Relaxed point defects in Y2Si2O7 (P-1)

Each is one defect in a periodic cell, named by the atoms that it adds and removes. Nearby atoms may have rearranged, and its site needn't be the most stable one. Unless it was free, the lattice is the bulk crystal's, which may come from another functional.

One interstitial Se atom (O56SeSi16Y16, charge -2), loosely relaxed in r2SCAN:
89
Lattice="-6.3989 -6.6304 -0.0028 -6.8168 6.6374 0.0143 0.2058 0.9297 -11.9933" pbc="T T T"
O -8.1 0.323 -11.983
O -6.518 5.302 -11.065
O -6.359 -1.355 -11.031
O -8.167 -3.836 -10.887
Y -10.723 -0.336 -10.764
Y -4.172 -0.302 -10.8
O -8.414 2.852 -10.776
Si -0.8 -0.184 -10.65
Y -6.094 3.017 -10.721
Y -5.867 -3.62 -10.649
Si -7.429 -0.168 -10.605
O -4.06 4.047 -10.631
O -3.915 -2.531 -10.482
O -6.26 -5.719 -9.925
O -6.409 0.875 -9.895
Si -3.051 2.996 -9.934
O -2.034 -0.689 -9.763
Si -9.689 3.049 -9.819
O -8.651 -0.648 -9.697
O -3.845 1.622 -9.53
O -10.563 1.706 -9.532
O -11.189 -0.754 -8.555
O -5.847 3.471 -8.597
O -8.973 -3.104 -8.378
O -5.817 -3.234 -8.35
O -4.481 -0.829 -8.276
O -9.255 3.537 -8.208
Y -5.653 1.197 -7.854
Y -12.304 1.158 -7.846
Y -8.934 -0.744 -7.552
Y -2.279 -0.702 -7.618
Si -5.602 4.738 -7.606
Si -5.464 -1.911 -7.507
O -7.974 1.305 -7.533
O -1.298 1.298 -7.532
Si -2.368 2.426 -7.161
O -6.716 -0.967 -7.103
O -6.86 5.706 -7.135
Si -9.079 2.351 -7.045
O -10.418 1.449 -6.777
O -3.659 1.564 -6.705
O -4.254 4.753 -6.507
O -4.618 -2.403 -6.156
O -8.237 -3.312 -5.89
Se -6.128 3.026 -5.885
O -8.905 2.99 -5.544
O -2.614 -0.853 -5.39
O -9.126 -0.499 -5.221
O -6.126 -4.738 -5.055
Si -4.028 -1.495 -4.912
Si -10.478 -1.355 -4.946
O -5.063 -0.295 -4.665
Si -7.366 -3.81 -4.559
O -11.664 -0.356 -4.568
Y -10.715 1.791 -4.498
Y -4.22 1.768 -4.378
Y -0.716 -0.279 -4.278
Si -7.616 2.769 -4.217
Y -7.293 -0.223 -4.045
O -1.918 1.715 -3.789
O -3.906 4.092 -3.788
O -3.924 -2.564 -3.653
O -6.99 -2.507 -3.693
O -6.344 1.809 -3.609
O -8.686 1.703 -3.499
O -7.514 4.246 -3.544
O -9.083 -0.732 -2.453
O -2.64 -0.682 -2.505
O -11.054 1.601 -2.348
Si -9.92 -2.093 -2.168
O -4.272 1.59 -2.203
O -6.833 6.65 -2.182
Si -3.382 -2.069 -2.099
O -6.45 -0.173 -2.042
O -8.889 -3.167 -1.535
Si -5.615 1.089 -1.465
Si -12.241 1.062 -1.436
O -9.154 3.51 -1.439
Y -7.128 4.503 -1.371
Y -6.914 -2.179 -1.341
Y -2.274 1.213 -1.254
O -4.836 4.69 -1.255
Y -9.011 1.258 -1.206
O -4.618 -1.96 -1.071
O -6.489 -4.421 -0.96
O -6.758 2.196 -0.986
O -1.637 -0.638 -0.061
O -11.526 0.578 -0.066
O -4.983 0.622 -0.014

One interstitial Se atom (O56SeSi16Y16), loosely relaxed in r2SCAN:
89
Lattice="-6.3989 -6.6304 -0.0028 -6.8168 6.6374 0.0143 0.2058 0.9297 -11.9933" pbc="T T T"
O -11.52 1.451 -11.906
O -4.9 1.458 -11.94
O -6.282 -1.357 -11.056
O -6.547 5.287 -10.971
O -8.22 -3.819 -10.849
Y -5.962 -3.632 -10.645
Y -10.825 -0.321 -10.643
Si -7.356 -0.157 -10.607
Y -4.236 -0.23 -10.569
Si -0.783 -0.128 -10.616
Y -6.12 2.976 -10.552
O -4.146 4.09 -10.488
O -8.265 2.55 -10.322
O -3.868 -2.712 -10.173
Si -3.083 3.044 -9.876
O -6.211 -5.758 -9.768
O -8.64 -0.655 -9.779
O -2.072 -0.525 -9.745
O -6.347 0.769 -9.722
Si -9.625 2.821 -9.567
O -3.943 1.726 -9.445
O -10.506 1.51 -9.246
O -5.869 -3.214 -8.339
O -8.977 -3.071 -8.323
O -4.491 -0.776 -8.255
O -11.129 -0.828 -8.216
O -6.067 3.409 -8.218
O -9.231 3.518 -8.086
Y -12.298 1.225 -7.662
Y -8.887 -0.772 -7.609
Y -2.216 -0.814 -7.628
Y -5.692 1.22 -7.645
Si -5.465 -1.89 -7.526
O -1.356 1.261 -7.486
Si -5.655 4.723 -7.394
O -7.935 1.25 -7.343
Si -2.392 2.424 -7.131
O -6.697 -0.976 -6.979
Si -8.977 2.385 -6.936
O -6.883 5.667 -6.859
O -3.753 1.704 -6.626
O -10.339 1.613 -6.528
O -4.546 -2.384 -6.249
O -4.735 4.258 -6.103
O -8.218 -3.317 -5.884
O -8.43 3.312 -5.723
O -2.624 -0.686 -5.457
O -9.205 -0.765 -5.355
O -6.077 -4.734 -5.121
Si -3.987 -1.452 -5.044
O -6.266 1.916 -5.007
Si -10.566 -1.485 -4.853
Si -7.304 -3.787 -4.591
O -5.024 -0.311 -4.64
O -11.603 -0.325 -4.495
Si -7.498 2.825 -4.453
Y -4.075 1.711 -4.374
Y -10.745 1.755 -4.357
Y -7.267 -0.287 -4.337
Y -0.664 -0.289 -4.324
O -3.737 -2.581 -3.889
O -6.89 -2.475 -3.764
O -1.833 1.765 -3.772
O -8.466 1.708 -3.723
O -3.98 4.009 -3.661
O -7.091 4.151 -3.645
O -2.457 -0.572 -2.738
O -9.006 -0.795 -2.537
Si -3.333 -1.885 -2.41
O -6.606 0.167 -2.261
O -10.886 1.454 -2.24
O -4.317 1.595 -2.204
O -6.753 6.697 -2.216
Si -9.874 -2.109 -2.108
O -9.088 3.647 -1.808
O -4.688 -1.613 -1.645
O -8.813 -3.155 -1.493
Y -6.84 -2.038 -1.43
Si -12.177 1.064 -1.368
Si -5.6 1.097 -1.375
Y -8.721 1.166 -1.421
Y -2.131 1.258 -1.34
Y -6.998 4.568 -1.34
O -11.137 -1.873 -1.141
O -6.409 -4.347 -1.013
O -6.676 2.295 -0.928
O -1.446 -0.519 -0.079
O -8.056 -0.515 -0.042
Se -9.988 3.32 0.012

One interstitial Se atom (O56SeSi16Y16, charge +2), loosely relaxed in r2SCAN:
89
Lattice="-6.3989 -6.6304 -0.0028 -6.8168 6.6374 0.0143 0.2058 0.9297 -11.9933" pbc="T T T"
Se -9.627 1.002 -11.95
O -4.93 1.467 -11.926
O -11.551 1.572 -11.933
O -6.33 -1.41 -11.002
O -6.626 5.18 -10.981
O -8.731 2.51 -10.891
O -1.888 2.755 -10.868
Y -4.236 -0.342 -10.66
Si -0.836 -0.209 -10.611
Y -6.168 2.909 -10.589
Y -6.041 -3.652 -10.534
Si -7.371 -0.257 -10.518
O -4.234 3.974 -10.451
O -4.047 -2.599 -10.441
Y -11.029 -0.504 -10.257
Si -3.141 2.924 -9.876
O -2.137 -0.685 -9.81
Si -9.89 2.949 -9.792
O -8.681 -0.719 -9.723
O -6.451 0.8 -9.706
O -6.672 7.365 -9.688
O -3.976 1.603 -9.434
O -10.74 1.651 -9.336
O -9.005 -3.167 -8.351
O -9.155 3.457 -8.382
O -5.898 -3.2 -8.186
O -4.477 -0.838 -8.169
O -6.053 3.42 -8.208
O -11.054 -0.851 -8.052
Y -2.207 -0.911 -7.6
Y -12.348 1.228 -7.568
Y -5.681 1.196 -7.627
Y -8.754 -0.975 -7.524
O -7.981 1.159 -7.455
O -1.402 1.186 -7.489
Si -5.407 -1.912 -7.35
Si -5.653 4.693 -7.301
Si -8.978 2.358 -7.139
Si -2.418 2.357 -7.132
O -6.614 -0.963 -6.772
O -6.866 5.675 -6.823
O -10.363 1.733 -6.605
O -3.774 1.684 -6.587
O -4.486 -2.378 -6.046
O -8.364 3.378 -6.003
O -4.774 4.23 -5.979
O -8.245 -3.297 -5.932
O -9.182 -0.767 -5.363
O -2.549 -0.726 -5.392
O -6.124 -4.715 -5.209
O -6.275 1.923 -5.162
Si -10.567 -1.394 -4.826
Si -3.907 -1.396 -4.847
Si -7.488 2.904 -4.685
Si -7.326 -3.762 -4.627
O -11.568 -0.195 -4.516
O -4.927 -0.224 -4.504
Y -7.197 -0.277 -4.413
Y -10.811 1.947 -4.449
Y -4.12 1.877 -4.378
Y -0.648 -0.239 -4.335
O -8.494 1.81 -3.958
O -6.832 -2.474 -3.793
O -1.854 1.799 -3.798
O -7.091 4.166 -3.763
O -3.72 -2.502 -3.632
O -3.99 4.136 -3.586
O -8.83 -0.696 -2.6
O -2.364 -0.636 -2.551
O -6.475 0.223 -2.293
O -10.861 1.689 -2.254
O -13.083 0.165 -2.244
O -4.2 1.642 -2.175
Si -9.713 -1.982 -2.135
Si -3.185 -1.965 -2.101
Y -8.51 1.476 -1.774
Si -5.344 -5.409 -1.453
O -8.708 -3.061 -1.509
Y -6.713 -2.02 -1.452
O -8.904 3.623 -1.52
Si -5.496 1.156 -1.376
Y -6.939 4.675 -1.375
Y -2.095 1.303 -1.323
O -4.446 -1.805 -1.113
O -10.903 -1.592 -1.077
O -6.404 -4.26 -0.988
O -6.531 2.391 -0.978
O -1.384 -0.516 -0.062
O -7.951 -0.54 -0.006

One interstitial Se atom (O56SeSi16Y16, charge -1, atomic moments summing to 0.8 μB), loosely relaxed in r2SCAN:
89
Lattice="-6.3989 -6.6304 -0.0028 -6.8168 6.6374 0.0143 0.2058 0.9297 -11.9933" pbc="T T T"
O -4.795 1.537 -11.951
O -6.512 5.307 -11.059
O -6.352 -1.342 -11.035
O -8.193 -3.836 -10.894
Y -10.709 -0.327 -10.795
Y -4.152 -0.322 -10.792
O -8.418 2.858 -10.784
Y -5.882 -3.608 -10.66
Y -6.123 3.032 -10.678
Si -7.427 -0.162 -10.609
Si -0.798 -0.177 -10.65
O -4.097 4.037 -10.581
O -3.921 -2.537 -10.487
O -6.268 -5.707 -9.923
O -6.431 0.887 -9.875
Si -3.065 2.981 -9.923
O -2.024 -0.696 -9.757
Si -9.694 3.044 -9.827
O -8.653 -0.656 -9.711
O -3.85 1.606 -9.503
O -10.559 1.701 -9.532
O -11.175 -0.721 -8.582
O -5.873 3.456 -8.471
O -8.969 -3.117 -8.372
O -5.822 -3.24 -8.349
O -4.47 -0.854 -8.273
O -9.253 3.526 -8.213
Y -5.636 1.132 -7.853
Y -12.305 1.191 -7.855
Y -8.918 -0.773 -7.563
Y -2.271 -0.726 -7.615
Si -5.562 4.81 -7.65
Si -5.456 -1.929 -7.5
O -7.98 1.283 -7.52
O -1.29 1.275 -7.519
Si -2.364 2.406 -7.161
O -6.703 -0.977 -7.095
Si -9.093 2.332 -7.062
O -6.839 5.663 -7.083
O -10.429 1.446 -6.763
O -3.65 1.542 -6.697
O -4.307 4.722 -6.503
O -4.612 -2.413 -6.148
O -8.246 -3.319 -5.89
Se -6.096 2.885 -5.824
O -8.911 3.011 -5.565
O -2.62 -0.831 -5.382
O -9.13 -0.535 -5.25
O -6.126 -4.73 -5.071
Si -4.027 -1.496 -4.907
Si -10.488 -1.366 -4.947
O -5.065 -0.299 -4.659
Si -7.354 -3.792 -4.566
O -11.657 -0.353 -4.56
Y -10.751 1.797 -4.494
Y -0.706 -0.26 -4.286
Y -4.116 1.699 -4.347
Si -7.734 2.812 -4.246
Y -7.302 -0.232 -4.089
O -1.886 1.731 -3.771
O -6.357 1.882 -3.789
O -3.92 4.076 -3.795
O -3.913 -2.564 -3.652
O -6.975 -2.486 -3.708
O -7.535 4.265 -3.572
O -8.697 1.7 -3.502
O -9.071 -0.735 -2.476
O -2.654 -0.653 -2.518
O -11.052 1.606 -2.346
Si -9.914 -2.092 -2.178
O -4.299 1.598 -2.184
O -6.834 6.657 -2.182
Si -3.377 -2.048 -2.101
O -6.457 -0.102 -2.088
O -8.878 -3.161 -1.547
O -9.145 3.528 -1.452
Y -6.91 -2.143 -1.352
Si -12.243 1.073 -1.437
Si -5.597 1.076 -1.392
Y -7.114 4.509 -1.371
O -4.821 4.703 -1.251
Y -2.255 1.224 -1.245
Y -9.009 1.266 -1.21
O -4.619 -1.93 -1.08
O -6.49 -4.404 -0.967
O -6.738 2.206 -0.983
O -1.635 -0.64 -0.064
O -11.533 0.589 -0.064
O -8.289 -0.595 -0.001

One interstitial Se atom (O56SeSi16Y16, charge +1, atomic moments summing to 0.8 μB), loosely relaxed in r2SCAN:
89
Lattice="-6.3989 -6.6304 -0.0028 -6.8168 6.6374 0.0143 0.2058 0.9297 -11.9933" pbc="T T T"
O -4.889 1.448 -11.94
O -11.52 1.46 -11.892
O -6.289 -1.346 -11.037
O -6.566 5.274 -10.999
O -1.859 2.793 -10.846
Y -6.035 -3.655 -10.618
Y -10.831 -0.317 -10.635
Si -7.374 -0.159 -10.609
Si -0.79 -0.136 -10.627
Y -6.121 2.991 -10.56
Y -4.266 -0.184 -10.532
O -8.366 2.745 -10.493
O -4.167 4.091 -10.489
O -3.936 -2.683 -10.241
Si -3.108 3.05 -9.866
O -6.22 -5.779 -9.763
O -8.659 -0.654 -9.783
O -2.091 -0.546 -9.771
O -6.409 0.819 -9.728
Si -9.68 2.869 -9.593
O -3.98 1.741 -9.426
O -10.501 1.535 -9.272
O -5.869 -3.201 -8.327
O -8.988 -3.067 -8.321
O -11.134 -0.815 -8.216
O -4.513 -0.76 -8.25
O -6.093 3.431 -8.23
O -9.25 3.535 -8.123
Y -12.308 1.225 -7.65
Y -8.894 -0.773 -7.609
Y -2.221 -0.787 -7.625
Y -5.714 1.25 -7.627
Si -5.471 -1.879 -7.502
O -1.363 1.272 -7.501
O -7.961 1.263 -7.395
Si -5.665 4.737 -7.397
Si -2.395 2.431 -7.124
Si -8.993 2.397 -6.964
O -6.698 -0.962 -6.942
O -6.888 5.683 -6.852
O -3.75 1.698 -6.624
O -10.349 1.626 -6.539
O -4.537 -2.374 -6.234
O -4.742 4.258 -6.111
O -8.214 -3.318 -5.874
O -8.431 3.306 -5.744
O -9.207 -0.761 -5.357
O -2.612 -0.696 -5.445
O -6.071 -4.748 -5.13
Si -3.968 -1.462 -5.018
O -6.263 1.9 -5.043
Si -10.563 -1.493 -4.858
Si -7.293 -3.8 -4.587
O -4.999 -0.325 -4.59
O -11.596 -0.335 -4.481
Si -7.491 2.814 -4.479
Y -7.245 -0.313 -4.354
Y -10.739 1.726 -4.358
Y -4.067 1.71 -4.373
Y -0.652 -0.289 -4.334
O -3.715 -2.597 -3.855
O -6.865 -2.494 -3.752
O -1.826 1.752 -3.77
O -8.445 1.694 -3.73
O -3.97 4.004 -3.662
O -7.091 4.138 -3.656
O -2.462 -0.596 -2.712
O -8.974 -0.808 -2.556
Si -3.28 -1.931 -2.387
O -6.547 0.116 -2.255
O -10.868 1.479 -2.212
O -4.301 1.594 -2.198
O -6.741 6.715 -2.221
Si -9.85 -2.115 -2.117
O -9.022 3.621 -1.744
O -8.791 -3.156 -1.493
O -4.592 -1.807 -1.482
Y -8.692 1.118 -1.453
Y -6.838 -2.054 -1.422
Si -12.17 1.071 -1.357
Si -5.584 1.096 -1.372
Y -6.922 4.591 -1.365
Y -2.128 1.253 -1.348
O -11.099 -1.857 -1.137
O -6.392 -4.337 -0.984
O -6.672 2.282 -0.945
O -1.44 -0.526 -0.092
O -8.07 -0.51 -0.041
Se -9.985 3.321 0.012
